Relaxed structures: Ge/Si0.34375Ge0.53125Sn0.125 on Si0.1875Ge0.8125(001)

Each layer is strained to the substrate's lattice, and an alloy is one quasirandom cell.

Bulk Si0.34375Ge0.53125Sn0.125, strained in its (001) plane (17 Ge, 11 Si and 4 Sn atoms), relaxed in r2SCAN+rVV10:
32
Lattice="7.9323 0 0 0 7.9323 0 0 0 11.4643" pbc="T T T"
Si 3.991 4.014 0.713
Ge 7.904 4.005 0.665
Ge 4.006 7.897 0.74
Si 7.886 7.9 0.688
Ge 1.983 4.078 2.041
Ge 5.949 3.995 2.122
Ge 1.934 7.82 2.075
Ge 5.992 7.908 2.143
Ge 5.982 1.98 3.538
Sn 1.962 2.002 3.564
Si 1.927 5.925 3.558
Ge 5.994 5.953 3.556
Ge 3.961 5.896 4.87
Ge 4.076 2.043 5.013
Si 7.916 5.926 4.98
Ge 7.835 1.982 5.116
Ge 4.113 4.015 6.395
Si 7.798 4.02 6.369
Sn 3.978 7.888 6.511
Ge 7.897 7.853 6.483
Sn 1.954 4.075 7.804
Si 6 4.002 7.877
Si 1.873 7.801 7.93
Si 6.04 7.912 7.992
Ge 6.008 2.008 9.319
Ge 5.999 5.935 9.321
Sn 1.946 1.898 9.414
Si 1.936 6.026 9.423
Ge 3.978 5.942 10.727
Si 7.92 5.978 10.755
Ge 4.076 2.006 10.851
Si 7.831 1.962 10.876

A superlattice of the two layers (76 Ge, 15 Si and 5 Sn atoms), relaxed in r2SCAN:
96
Lattice="7.9323 0 0 0 7.9323 0 0 0 34.2405" pbc="T T T"
Ge 3.973 3.994 0.69
Ge 7.928 4.024 0.679
Ge 3.979 7.912 0.703
Ge 7.925 7.887 0.659
Ge 1.975 0.003 2.096
Ge 1.982 3.973 2.102
Ge 5.953 4.012 2.117
Ge 5.962 7.895 2.117
Ge 1.976 1.986 3.52
Ge 5.957 1.987 3.498
Ge 1.985 5.955 3.528
Ge 5.951 5.954 3.577
Ge 3.971 1.985 4.933
Ge 7.928 1.987 4.946
Ge 0.013 5.953 4.97
Ge 3.956 5.954 4.97
Ge 0.002 0.009 6.38
Ge 3.964 0.012 6.378
Ge 0.002 3.964 6.378
Ge 3.964 3.961 6.376
Ge 1.984 0.008 7.805
Ge 5.948 0.004 7.801
Ge 1.982 3.962 7.803
Ge 5.95 3.966 7.799
Ge 1.981 1.985 9.229
Ge 5.95 1.985 9.226
Ge 1.982 5.949 9.226
Ge 5.949 5.95 9.224
Ge 3.964 1.987 10.646
Ge 0.001 1.979 10.651
Ge 3.967 5.944 10.651
Ge 7.929 5.951 10.656
Ge 0 0.004 12.087
Ge 3.963 0.003 12.061
Ge 3.965 3.96 12.081
Ge 7.93 3.96 12.074
Ge 5.933 0.013 13.495
Ge 5.951 3.948 13.505
Ge 1.978 3.964 13.502
Ge 1.996 7.929 13.502
Ge 1.99 1.98 14.925
Ge 1.988 5.945 14.927
Ge 5.941 5.951 14.889
Ge 5.938 1.974 14.958
Ge 3.986 5.915 16.341
Ge 7.909 5.98 16.315
Ge 0.016 1.943 16.358
Ge 3.946 2.008 16.396
Ge 7.918 3.981 17.71
Si 0.003 7.907 17.74
Si 3.972 3.987 17.77
Ge 3.957 7.901 17.767
Ge 1.977 4.082 19.106
Ge 5.986 7.931 19.138
Ge 5.949 3.954 19.154
Ge 1.938 7.805 19.158
Sn 1.962 2.002 20.622
Ge 5.98 1.964 20.593
Si 1.929 5.916 20.632
Ge 5.996 5.954 20.553
Ge 3.979 5.895 21.914
Si 7.902 5.925 22.019
Ge 4.076 2.037 22.07
Ge 7.834 1.976 22.168
Ge 4.119 4.014 23.443
Si 7.791 4.019 23.411
Ge 7.893 7.847 23.532
Sn 3.979 7.881 23.57
Sn 1.95 4.075 24.849
Si 6.003 4 24.925
Si 1.867 7.797 24.984
Si 6.044 7.911 25.048
Ge 6.016 2.011 26.369
Ge 6.006 5.929 26.368
Sn 1.939 1.898 26.47
Si 1.93 6.022 26.477
Ge 3.982 5.944 27.764
Si 7.916 5.973 27.816
Ge 4.084 2.009 27.894
Si 7.825 1.969 27.943
Si 3.994 4.021 29.212
Ge 7.903 4.011 29.214
Ge 4.024 7.895 29.243
Si 7.872 7.898 29.206
Ge 1.942 7.823 30.544
Ge 2.011 4.084 30.563
Ge 5.922 4.011 30.656
Ge 5.988 7.898 30.69
Sn 1.986 1.982 32.047
Si 1.955 5.958 32.046
Ge 5.953 1.996 32.062
Ge 5.976 5.945 32.135
Si 0.042 5.944 33.467
Ge 3.921 5.962 33.468
Ge 4.054 1.98 33.567
Ge 7.85 2 33.565
